Relaxed structures from a DFT study of gaseous WOF4; name: tetrafluorooxotungsten

They can include metastable forms and fragments. An ion may have rearranged or come apart. Learned potentials proposed many of the starting structures.

The cation of WOF4 (4 F, 1 O and 1 W atoms, charge +1, doublet), relaxed in ωB97X-D3(BJ):
6
pbc="F F F"
W 0.06 0.084 -0.018
O -1.003 -1.384 0.293
F -1.198 0.856 1.022
F 0.988 -1.15 -0.954
F -0.257 1.129 -1.431
F 1.41 0.465 1.088

The anion of WOF4 (4 F, 1 O and 1 W atoms, charge -1, doublet), relaxed in ωB97X-D3(BJ):
6
pbc="F F F"
W -0.083 -0.095 0.029
O -1.169 -1.337 0.41
F -0.69 1.541 0.868
F 1.322 -0.816 -1.091
F -0.675 0.758 -1.606
F 1.294 -0.052 1.389
